Relaxed structures: P-4m2 HgCdTe2(001) [zincblende (100)] on P42/mnm MgSb2O6(100)

4 cells of HgCdTe2(001) on 2 of MgSb2O6(100), with [010] along [001]; the film is strained by +0.9% and +0.4% in the plane and −0.9% along its normal. The learned potential PET-MAD placed the film on the substrate, for up to three pairs of terminations. DFT then relaxed up to 6 Å on each side of the interface, with the rest of the substrate held and the rest of the film rigid, and the same atoms of each slab alone.

The interface (16 Cd, 16 Hg, 16 Mg, 96 O, 32 Sb and 32 Te atoms), relaxed in r2SCAN+rVV10:
208
Lattice="0 9.2538 0 -9.3006 0 0 0 0 57.6" pbc="T T F"
O -6.383 2.961 7.086
O -1.733 2.961 7.086
O -6.38 6.292 7.086
O -1.729 6.292 7.086
O -6.156 0 7.216
O -1.505 0 7.216
Mg -6.933 4.627 8.059
Mg -2.282 4.627 8.059
Sb -6.891 1.557 8.194
Sb -2.241 1.557 8.194
Sb -6.89 7.695 8.194
Sb -2.24 7.695 8.194
O -7.99 0 8.919
O -3.34 0 8.919
O -8.031 3.017 9.031
O -3.381 3.017 9.031
O -8.033 6.237 9.03
O -3.382 6.237 9.03
O -5.605 4.627 9.636
O -0.955 4.627 9.636
O -5.622 1.556 9.67
O -0.971 1.556 9.67
O -5.623 7.698 9.671
O -0.973 7.698 9.671
Mg -9.277 0 10.548
Mg -4.627 0 10.548
Sb -4.665 3.082 10.521
Sb -0.014 3.082 10.521
Sb -4.665 6.173 10.521
Sb -0.015 6.173 10.521
O -8.358 1.589 11.431
O -3.708 1.589 11.431
O -8.414 4.628 11.399
O -3.764 4.628 11.399
O -8.358 7.665 11.431
O -3.708 7.665 11.431
O -6.045 3.043 11.949
O -1.395 3.043 11.949
O -6.079 0.001 11.986
O -1.429 0.001 11.986
O -6.044 6.211 11.95
O -1.394 6.211 11.95
Sb -6.975 1.55 12.865
Sb -2.325 1.55 12.865
Mg -6.975 4.627 12.865
Mg -2.325 4.627 12.865
Sb -6.975 7.703 12.865
Sb -2.325 7.703 12.865
O -7.864 0 13.753
O -3.213 0 13.753
O -7.896 3.041 13.786
O -3.246 3.041 13.786
O -7.896 6.212 13.786
O -3.246 6.212 13.786
O -5.571 1.585 14.269
O -0.921 1.585 14.269
O -5.539 4.627 14.302
O -0.888 4.627 14.302
O -5.571 7.668 14.269
O -0.921 7.668 14.269
Mg -4.65 0 15.19
Mg 0 0 15.19
Sb -4.65 3.076 15.19
Sb 0 3.076 15.19
Sb -4.65 6.177 15.19
Sb 0 6.177 15.19
O -8.38 1.585 16.111
O -3.729 1.585 16.111
O -8.412 4.627 16.078
O -3.762 4.627 16.078
O -8.38 7.668 16.111
O -3.729 7.668 16.111
O -6.087 0 16.627
O -1.437 0 16.627
O -6.055 3.041 16.594
O -1.404 3.041 16.594
O -6.055 6.212 16.594
O -1.404 6.212 16.594
Sb -6.975 1.55 17.515
Sb -2.325 1.55 17.515
Mg -6.975 4.627 17.515
Mg -2.325 4.627 17.515
Sb -6.975 7.703 17.515
Sb -2.325 7.703 17.515
O -7.864 0 18.403
O -3.213 0 18.403
O -7.896 3.041 18.436
O -3.246 3.041 18.436
O -7.896 6.212 18.436
O -3.246 6.212 18.436
O -5.571 1.585 18.919
O -0.921 1.585 18.919
O -5.571 7.668 18.919
O -0.921 7.668 18.919
O -5.539 4.627 18.952
O -0.888 4.627 18.952
Mg -4.65 0 19.84
Mg 0 0 19.84
Sb -4.65 3.076 19.84
Sb 0 3.076 19.84
Sb -4.65 6.177 19.84
Sb 0 6.177 19.84
O -8.36 1.585 20.749
O -3.716 1.58 20.747
O -8.404 4.626 20.713
O -3.754 4.628 20.713
O -8.367 7.673 20.747
O -3.709 7.669 20.75
O -1.431 0.005 21.314
O -6.022 3.029 21.278
O -1.383 3.032 21.269
O -6.033 6.223 21.269
O -1.371 6.225 21.278
O -6.081 9.249 21.314
Sb -6.979 1.536 22.178
Sb -2.351 1.548 22.182
Mg -6.967 4.631 22.151
Mg -2.316 4.624 22.151
Sb -7.002 7.706 22.183
Sb -2.329 7.718 22.179
O -7.944 3.044 23.01
O -3.327 3.053 23.013
O -7.978 6.202 23.015
O -3.293 6.21 23.011
O -7.924 0.006 23.074
O -3.273 9.249 23.074
O -5.711 1.611 23.704
O -1.056 1.61 23.66
O -5.665 4.641 23.743
O -1.014 4.614 23.743
O -5.706 7.645 23.66
O -1.062 7.644 23.705
Sb -9.225 3.077 24.458
Sb -4.591 3.088 24.504
Sb -9.243 6.167 24.506
Sb -4.575 6.179 24.459
Mg -4.614 0.011 24.676
Mg -9.265 9.245 24.676
O -8.368 4.612 25.339
O -3.717 4.643 25.339
O -8.752 1.714 25.646
O -3.911 1.713 25.585
O -8.561 7.545 25.585
O -4.102 7.543 25.647
Hg -1.832 2.327 27.256
Hg -6.485 6.949 27.254
Te -6.424 0.345 27.533
Te -6.25 4.28 27.521
Te -1.598 4.998 27.519
Te -1.774 8.931 27.533
Cd -8.765 0 29.14
Cd -4.116 0.022 29.14
Cd -8.62 4.591 29.159
Cd -3.971 4.687 29.159
Te -8.642 2.3 30.801
Te -3.957 2.345 30.784
Te -8.608 6.932 30.785
Te -3.991 6.977 30.801
Hg -6.299 2.326 32.405
Hg -1.649 2.326 32.405
Hg -6.299 6.953 32.405
Hg -1.649 6.953 32.405
Te -6.297 0.013 34.047
Te -1.647 0.013 34.047
Te -6.297 4.639 34.047
Te -1.647 4.639 34.047
Cd -8.623 0.008 35.656
Cd -3.973 0.008 35.656
Cd -8.623 4.635 35.656
Cd -3.973 4.635 35.656
Te -8.627 2.322 37.28
Te -3.976 2.322 37.28
Te -8.627 6.949 37.28
Te -3.976 6.949 37.28
Hg -6.299 2.326 38.9
Hg -1.649 2.326 38.9
Hg -6.299 6.953 38.9
Hg -1.649 6.953 38.9
Te -6.297 0.013 40.542
Te -1.647 0.013 40.542
Te -6.297 4.639 40.542
Te -1.647 4.639 40.542
Cd -8.623 0.008 42.151
Cd -3.973 0.008 42.151
Cd -8.623 4.635 42.151
Cd -3.973 4.635 42.151
Te -8.627 2.322 43.775
Te -3.976 2.322 43.775
Te -8.627 6.949 43.775
Te -3.976 6.949 43.775
Hg -6.299 2.326 45.395
Hg -1.649 2.326 45.395
Hg -6.299 6.953 45.395
Hg -1.649 6.953 45.395
Te -6.3 0.024 47.037
Te -1.647 0.001 47.037
Te -6.298 4.628 47.037
Te -1.65 4.651 47.037
Cd -8.623 0.014 48.649
Cd -3.973 0.016 48.646
Cd -8.624 4.643 48.646
Cd -3.973 4.641 48.649
Te -8.934 2.328 50.335
Te -3.665 2.326 50.34
Te -8.315 6.953 50.34
Te -4.284 6.955 50.335
Hg -6.3 2.319 50.451
Hg -1.65 6.946 50.451

The strained slab of P-4m2 HgCdTe2(001) [zincblende (100)] alone (16 Cd, 16 Hg and 32 Te atoms), relaxed in r2SCAN+rVV10:
64
Lattice="0 9.2538 0 -9.3006 0 0 0 0 38.4" pbc="T T F"
Hg -1.678 2.334 7.655
Hg -6.328 6.96 7.655
Te -6.329 0.35 7.772
Te -6.328 4.317 7.77
Te -1.678 4.977 7.772
Te -1.678 8.944 7.77
Cd -8.654 0.017 9.444
Cd -4.003 0.018 9.442
Cd -8.652 4.644 9.442
Cd -4.003 4.645 9.444
Te -8.671 2.331 11.082
Te -3.99 2.331 11.082
Te -8.64 6.958 11.082
Te -4.02 6.959 11.082
Hg -6.33 2.335 12.696
Hg -1.68 2.335 12.696
Hg -6.33 6.962 12.696
Hg -1.68 6.962 12.696
Te -6.329 0.022 14.338
Te -1.678 0.022 14.338
Te -6.329 4.649 14.338
Te -1.678 4.649 14.338
Cd -8.655 0.017 15.947
Cd -4.004 0.017 15.947
Cd -8.655 4.644 15.947
Cd -4.004 4.644 15.947
Te -8.658 2.331 17.571
Te -4.008 2.331 17.571
Te -8.658 6.958 17.571
Te -4.008 6.958 17.571
Hg -6.33 2.335 19.191
Hg -1.68 2.335 19.191
Hg -6.33 6.962 19.191
Hg -1.68 6.962 19.191
Te -6.329 0.022 20.833
Te -1.678 0.022 20.833
Te -6.329 4.649 20.833
Te -1.678 4.649 20.833
Cd -8.655 0.017 22.442
Cd -4.004 0.017 22.442
Cd -8.655 4.644 22.442
Cd -4.004 4.644 22.442
Te -8.658 2.331 24.066
Te -4.008 2.331 24.066
Te -8.658 6.958 24.066
Te -4.008 6.958 24.066
Hg -6.33 2.335 25.686
Hg -1.68 2.335 25.686
Hg -6.33 6.962 25.686
Hg -1.68 6.962 25.686
Te -6.331 0.033 27.328
Te -1.679 0.01 27.328
Te -6.329 4.637 27.328
Te -1.681 4.66 27.328
Cd -8.655 0.023 28.94
Cd -4.005 0.025 28.937
Cd -4.004 4.65 28.94
Cd -8.655 4.652 28.937
Te -8.966 2.338 30.627
Te -3.696 2.335 30.631
Te -8.347 6.962 30.631
Te -4.315 6.965 30.627
Hg -6.332 2.328 30.742
Hg -1.681 6.955 30.742
